Relaxed structures: Y3Pt on amorphous HfSiO4

The learned potential PET-MAD made the oxide and the electrode by melting and quenching. DFT then relaxed the atoms toward forces of 0.1 eV/Å.

A periodic stack of oxide and electrode (Hf19O76Pt11Si19Y31), relaxed in r2SCAN:
156
Lattice="10.5 0 0 0 10.5 0 0 0 26.1012" pbc="T T T"
Si 4.646 5.722 0.067
Si 9.645 6.776 0.178
O 6.556 1.244 0.309
Hf 6.104 3.272 0.29
Si 2.122 7.095 0.458
O 4.244 0.054 0.624
O 9.259 8.352 0.559
O 9.672 0.722 0.704
O 5.756 6.678 0.712
O 6.466 9.2 0.824
O 2.151 8.62 1.027
O 4.275 4.474 1.06
Si 5.752 0.129 1.183
Hf 2.462 0.397 1.371
O 9.379 6.139 1.685
Si 6.019 7.896 1.723
O 2.401 6.273 1.887
O 0.729 4.009 2.002
O 2.987 2.111 2.103
O 6.696 3.928 2.102
Si 9.687 0.934 2.316
Hf 2.621 4.044 2.322
O 4.694 8.276 2.575
O 7.239 7.603 2.711
O 5.779 0.409 2.757
O 0.76 0.661 2.813
O 9.169 2.366 2.826
Hf 9.055 8.209 2.793
Hf 9.499 4.352 2.857
O 8.868 10.134 2.857
Hf 2.686 7.867 3.11
O 2.931 9.905 3.298
Si 6.333 4.358 3.626
O 5.405 5.732 3.725
O 0.67 8.107 3.674
O 2.805 4.261 4.228
O 7.788 4.816 4.277
Hf 4.995 9.934 4.263
O 10.402 5.144 4.416
O 5.703 3.179 4.509
Hf 1.79 0.551 4.68
O 3.487 7.206 4.775
O 9.005 8.324 4.929
Si 5.056 6.756 4.973
O 5.825 8.212 5.061
Si 0.097 8.3 5.233
O 3.696 0.645 5.315
O 1.407 2.324 5.29
O 6.248 0.328 5.523
Si 2.378 3.603 5.659
O 0.761 9.687 5.833
Si 0.188 5.457 5.976
Hf 5.264 2.055 6.164
O 0.526 7.059 6.155
O 5.52 5.96 6.318
Hf 7.38 4.967 6.426
O 3.635 3.134 6.516
O 1.481 4.661 6.503
Y 7.328 9.284 6.678
O 9.387 5.111 6.885
O 6.674 3.27 7.029
Y 0.178 9.841 8.341
Y 5.699 6.757 8.528
Pt 8.084 0.395 8.981
Y 9.004 5.968 9.077
Y 6.718 3.016 9.241
Y 5.135 10.356 9.736
Pt 0.209 7.894 10.313
Y 9.8 2.144 10.61
Y 2.807 6.984 10.582
Y 3.321 3.043 10.858
Y 8.227 9.046 11.05
Pt 8.141 4.304 11.447
Pt 5.018 8.479 11.71
Y 5.675 5.724 11.894
Y 1.293 10.003 11.869
Y 10.378 5.852 12.329
Y 7.016 1.669 12.416
Pt 2.59 4.936 12.684
Pt 9.498 0.509 13.018
Y 4.028 0.405 13.481
Y 0.799 2.769 13.992
Y 3.008 7.408 14.095
Y 6.507 8.566 14.125
Y 7.864 4.543 14.53
Y 9.956 8.555 14.672
Y 4.172 4.054 14.818
Pt 1.687 10.252 14.844
Pt 6.043 1.934 14.966
Pt 0.646 5.995 15.175
Y 8.581 1.05 15.837
Pt 10.1 3.545 16.495
Pt 7.702 8.726 16.729
Y 5.15 10.414 16.715
Y 5.364 6.882 17.079
Y 1.969 8.44 17.11
Y 1.561 1.444 17.209
Y 9.195 6.324 17.22
Y 1.942 4.953 17.436
Y 5.992 3.409 17.456
O 3.545 7.379 18.516
Si 4.04 1.595 18.817
Y 9.194 2.757 18.962
Y 8.895 9.716 18.959
O 2.455 1.884 19.403
O 4.894 2.995 19.364
Si 3.541 6.821 20.009
O 2.264 5.787 20.149
O 4.697 0.716 20.205
O 5.017 6.216 20.364
O 7.55 2.542 20.583
O 10.197 1.764 20.822
Hf 5.575 2.366 21.226
Hf 1.682 1.84 21.275
O 3.291 7.849 21.301
O 1.344 3.762 21.507
Si 1.46 5.32 21.533
Hf 4.396 9.981 21.697
O 8.303 10.361 21.668
Si 5.66 5.842 21.834
O 6.093 8.881 21.833
O 2.245 10.392 21.814
O 7.243 5.845 21.925
O 0.086 6.06 21.899
Hf 8.628 1.835 22.111
O 5.202 4.306 22.09
O 3.635 2.361 22.288
Si 7.522 9.203 22.53
O 2.589 5.656 22.732
Si 3.281 7.147 22.839
O 8.521 7.981 22.81
O 6.699 2.142 22.979
Hf 8.905 6.041 22.97
O 4.851 6.721 23.003
O 9.027 3.78 23.239
O 1.107 1.645 23.371
Hf 3.968 3.75 23.694
O 2.454 8.158 23.725
Hf 1.928 10.135 23.788
O 4.013 10.249 23.763
Hf 5.698 0.785 24.051
O 7.255 9.844 24.081
O 8.858 1.438 24.257
O 0.077 9.626 24.397
Si 9.02 3.022 24.697
Si 1.296 2.387 24.821
O 2.346 3.589 24.78
O 4.822 2.405 24.922
O 5.344 4.861 24.988
O 8.911 6.192 24.983
Hf 9.016 10.083 25.348
O 10.465 3.08 25.416
O 1.844 1.027 25.616
O 3.368 6.571 25.646
O 7.874 3.562 25.671
O 0.732 6.678 25.913

A periodic stack of oxide and electrode (Hf19O76Pt11Si19Y31), relaxed in r2SCAN:
156
Lattice="10.5 0 0 0 10.5 0 0 0 25.7892" pbc="T T T"
O 1.259 0.404 0.114
O 1.574 3.246 0.105
Si 8.761 8.725 0.292
O 8.204 10.264 0.544
O 4.063 1.723 0.718
Hf 7.33 4.132 0.752
Hf 10.469 4.542 0.962
O 5.682 7.866 1.022
O 2.505 7.889 1.149
O 7.026 2.124 1.4
Hf 1.756 1.703 1.452
Si 7.36 0.541 1.653
O 8.701 7.946 1.705
Hf 4.379 9.023 1.852
O 5.822 0.081 2.022
O 8.584 5.063 2.03
O 0.096 2.841 2.167
O 0.598 6.158 2.275
O 5.552 4.09 2.405
Si 1.959 7.033 2.442
O 2.887 10.434 2.371
Hf 4.995 2.151 2.501
O 3.014 2.56 2.926
O 8.265 0.445 3.041
O 0.625 0.517 3.075
O 3.226 6.239 3.093
Hf 8.676 6.71 3.219
O 1.6 8.333 3.502
Si 1.8 9.988 3.501
O 4.576 8.558 3.739
O 6.775 6.505 3.834
Hf 9.908 2.026 3.949
Hf 5.014 5.448 3.911
O 8.214 2.987 4.401
O 8.466 8.502 4.415
O 4.896 1.718 4.468
Si 8.284 10.112 4.484
O 0.89 2.936 4.916
O 9.606 5.698 4.855
Hf 2.956 2.409 4.994
O 2.369 10.227 4.984
O 5.92 4.206 5.249
O 3.217 4.371 5.235
O 6.805 10.147 5.16
O 9.367 0.493 5.291
Hf 3.258 8.256 5.319
Si 7.241 3.37 5.624
O 4.796 6.741 5.583
Hf 6.454 8.078 5.595
Hf 1.2 4.938 5.7
O 1.922 6.802 5.864
Si 8.931 5.724 6.347
O 4.761 9.276 6.318
Hf 5.374 0.721 6.403
O 7.924 6.932 6.63
O 3.525 1.5 6.679
O 6.916 2.135 6.654
O 8.107 4.338 6.674
O 10.301 5.653 7.236
Y 3.924 5.49 7.319
Y 1.214 7.584 7.935
Y 8.382 0.353 8.104
Y 2.193 1.073 8.368
Y 4.717 8.644 8.514
Y 7.08 3.731 8.819
Y 7.723 7.368 8.995
Y 0.473 4.292 9.06
Pt 5.305 6.017 9.81
Pt 2.531 9.394 10.044
Y 5.372 0.688 10.401
Y 3.965 3.623 10.618
Pt 8.894 5.108 10.595
Pt 7.731 9.84 10.643
Y 10.322 8.846 10.884
Y 2.777 6.74 11.035
Y 8.678 2.14 11.365
Y 1.944 1.004 11.897
Y 5.795 8.086 12.132
Y 6.73 4.956 12.371
Pt 5.784 2.402 12.611
Pt 8.741 7.284 12.714
Pt 3.161 8.876 12.833
Y 0.064 5.01 12.966
Y 8.272 10.039 13.508
Pt 2.368 6.239 13.944
Y 4.518 0.359 14.177
Y 3.554 3.746 14.162
Y 0.812 8.455 14.539
Y 0.493 1.593 14.906
Y 7.264 2.616 15.128
Pt 5.769 5 15.291
Y 7.935 6.841 15.32
Y 4.346 7.54 15.538
Pt 6.627 9.438 15.688
Pt 2.372 10.284 16.234
Y 1.276 5.226 16.419
Y 9.1 9.985 17.112
Y 4.912 0.102 17.552
Y 4.58 3.908 17.781
Y 1.827 1.587 18.324
O 2.351 4.224 18.278
Y 1.824 8.607 18.375
O 0.119 5.282 18.703
O 8.097 4.426 19.126
O 8.509 7.013 19.294
O 8.225 9.816 19.254
Si 1.433 4.672 19.534
Si 9.178 5.571 19.476
O 5.893 0.455 19.596
O 5.716 3.34 19.679
O 8.038 1.981 19.965
Si 7.451 0.507 20.053
Si 7.281 3.424 20.112
Hf 4.384 1.642 20.399
O 1.08 3.341 20.408
O 2.141 5.73 20.502
Hf 7.685 8.286 20.594
O 1.831 8.258 20.716
O 9.707 5.408 20.998
O 7.49 10.284 21.54
O 7.504 3.895 21.632
Si 2.059 6.92 21.617
Hf 2.07 10.162 21.567
O 3.34 3.028 21.714
O 4.046 10.397 21.731
O 5.931 8.216 21.846
Si 1.673 2.835 21.879
O 8.936 7.737 21.959
O 1.158 1.341 22.08
O 5.721 1.804 22.123
Si 9.673 6.338 22.328
O 3.543 6.916 22.309
O 5.914 5.641 22.541
O 0.771 6.626 22.607
Si 5.113 7.061 22.699
Hf 5.785 10.408 22.694
Si 7.239 4.715 22.992
O 1.23 3.739 23.155
O 8.61 5.551 23.326
Hf 4.643 3.165 23.366
O 1.93 9.246 23.36
O 3.675 1.599 24.041
O 6.544 3.708 24.082
O 5.232 7.538 24.238
O 3.435 4.424 24.324
O 5.79 0.346 24.636
Si 1.844 4.26 24.597
O 7.667 8.078 25.05
Si 4.309 0.709 25.242
O 0.966 5.469 25.219
Hf 1.653 9.119 25.282
Si 6.303 7.29 25.457
O 10.23 8.639 25.466
O 9.009 3.829 25.657
O 6.592 5.738 25.7
O 3.704 9.773 25.655
